Relaxed structures: Fm-3m Al(100) on Fm-3m CaSe(100)

9 cells of Al(100) on 4 of CaSe(100), with [01-1] along [011]; the film is strained by −0.8% and −0.8% in the plane and +1.0% along its normal. The learned potential PET-MAD placed the film on the substrate, for up to three pairs of terminations. DFT then relaxed up to 6 Å on each side of the interface, with the rest of the substrate held and the rest of the film rigid, and the same atoms of each slab alone.

The interface (Al54Ca28Se28), relaxed in r2SCAN+rVV10:
110
Lattice="8.3727 0 0 0 8.3727 0 0 0 44.8" pbc="T T F"
Se 2.094 2.092 6.918
Se 6.28 2.092 6.918
Se 2.094 6.279 6.918
Se 6.28 6.279 6.918
Ca 0.001 4.185 7.03
Ca 4.187 4.185 7.03
Ca 0.001 8.372 7.03
Ca 4.187 8.372 7.03
Se 4.185 -0.001 9.924
Se 8.371 -0.001 9.924
Ca 2.094 2.093 9.883
Ca 6.28 2.093 9.883
Se 4.185 4.186 9.924
Se 8.371 4.186 9.924
Ca 2.094 6.279 9.883
Ca 6.28 6.279 9.883
Ca 0 0 12.862
Ca 4.186 0 12.862
Se 2.093 2.093 12.862
Se 6.279 2.093 12.862
Ca 0 4.186 12.862
Ca 4.186 4.186 12.862
Se 2.093 6.279 12.862
Se 6.279 6.279 12.862
Se 0 0 15.822
Se 4.186 0 15.822
Ca 2.093 2.093 15.822
Ca 6.279 2.093 15.822
Se 0 4.186 15.822
Se 4.186 4.186 15.822
Ca 2.093 6.279 15.822
Ca 6.279 6.279 15.822
Ca 0 0 18.783
Ca 4.186 0 18.783
Se 2.093 2.093 18.783
Se 6.279 2.093 18.783
Ca 0 4.186 18.783
Ca 4.186 4.186 18.783
Se 2.093 6.279 18.783
Se 6.279 6.279 18.783
Se 0.023 0 21.747
Se 4.175 0 21.746
Ca 2.099 2.102 21.736
Ca 6.285 2.095 21.727
Se 0.016 4.187 21.735
Se 4.182 4.187 21.733
Ca 2.099 6.271 21.734
Ca 6.285 6.279 21.728
Se 6.29 2.099 24.629
Se 6.29 6.275 24.633
Ca 4.237 0.002 24.689
Ca 8.342 0.002 24.688
Ca 4.241 4.186 24.683
Ca 8.341 4.186 24.685
Se 2.106 2.115 24.757
Se 2.106 6.26 24.753
Al 2.159 5.609 27.437
Al 2.159 2.814 27.457
Al 4.924 2.825 27.825
Al 7.77 2.825 27.839
Al 4.922 5.599 27.821
Al 7.772 5.598 27.835
Al 2.168 0.021 27.878
Al 4.941 0.024 27.911
Al 7.761 0.024 27.917
Al 0.783 1.435 29.79
Al 3.547 1.435 29.79
Al 6.351 1.428 29.791
Al 0.793 4.212 29.769
Al 3.536 4.212 29.767
Al 6.35 4.212 29.787
Al 0.783 6.987 29.792
Al 3.548 6.988 29.793
Al 6.351 6.995 29.791
Al 2.166 0.025 31.722
Al 4.942 0.025 31.715
Al 7.76 0.025 31.715
Al 2.166 2.823 31.715
Al 4.945 2.828 31.715
Al 7.757 2.828 31.715
Al 2.166 5.6 31.715
Al 4.945 5.596 31.715
Al 7.757 5.595 31.715
Al 0.769 1.421 33.741
Al 3.56 1.421 33.741
Al 6.351 1.421 33.741
Al 0.769 4.212 33.741
Al 3.56 4.212 33.741
Al 6.351 4.212 33.741
Al 0.769 7.002 33.741
Al 3.56 7.002 33.741
Al 6.351 7.002 33.741
Al 2.162 0.024 35.768
Al 4.953 0.024 35.768
Al 7.744 0.024 35.768
Al 2.162 2.815 35.768
Al 4.953 2.815 35.768
Al 7.744 2.815 35.768
Al 2.162 5.606 35.768
Al 4.953 5.606 35.768
Al 7.744 5.606 35.768
Al 0.767 1.418 37.809
Al 3.558 1.418 37.809
Al 6.349 1.418 37.809
Al 0.767 4.209 37.809
Al 3.558 4.209 37.809
Al 6.349 4.209 37.809
Al 0.767 7 37.809
Al 3.558 7 37.809
Al 6.349 7 37.809

The strained slab of Fm-3m Al(100) alone (Al54), relaxed in r2SCAN+rVV10:
54
Lattice="8.3727 0 0 0 8.3727 0 0 0 24" pbc="T T F"
Al 2.169 0.026 7.118
Al 4.96 0.026 7.118
Al 7.751 0.026 7.118
Al 2.169 2.817 7.118
Al 4.96 2.817 7.118
Al 7.751 2.817 7.118
Al 2.169 5.608 7.118
Al 4.96 5.608 7.118
Al 7.751 5.608 7.118
Al 0.773 1.422 9.078
Al 3.564 1.422 9.078
Al 6.355 1.422 9.078
Al 0.773 4.213 9.078
Al 3.564 4.213 9.078
Al 6.355 4.213 9.078
Al 0.773 7.003 9.078
Al 3.564 7.003 9.078
Al 6.355 7.003 9.078
Al 2.169 0.026 10.992
Al 4.96 0.026 10.992
Al 7.751 0.026 10.992
Al 2.169 2.817 10.992
Al 4.96 2.817 10.992
Al 7.751 2.817 10.992
Al 2.169 5.608 10.992
Al 4.96 5.608 10.992
Al 7.751 5.608 10.992
Al 0.773 1.422 13.015
Al 3.564 1.422 13.015
Al 6.355 1.422 13.015
Al 0.773 4.213 13.015
Al 3.564 4.213 13.015
Al 6.355 4.213 13.015
Al 0.773 7.004 13.015
Al 3.564 7.004 13.015
Al 6.355 7.004 13.015
Al 2.167 0.025 15.042
Al 4.958 0.025 15.042
Al 7.749 0.025 15.042
Al 2.167 2.816 15.042
Al 4.958 2.816 15.042
Al 7.749 2.816 15.042
Al 2.167 5.607 15.042
Al 4.958 5.607 15.042
Al 7.749 5.607 15.042
Al 0.772 1.419 17.083
Al 3.563 1.419 17.083
Al 6.354 1.419 17.083
Al 0.772 4.21 17.083
Al 3.563 4.21 17.083
Al 6.354 4.21 17.083
Al 0.772 7.001 17.083
Al 3.563 7.001 17.083
Al 6.354 7.001 17.083
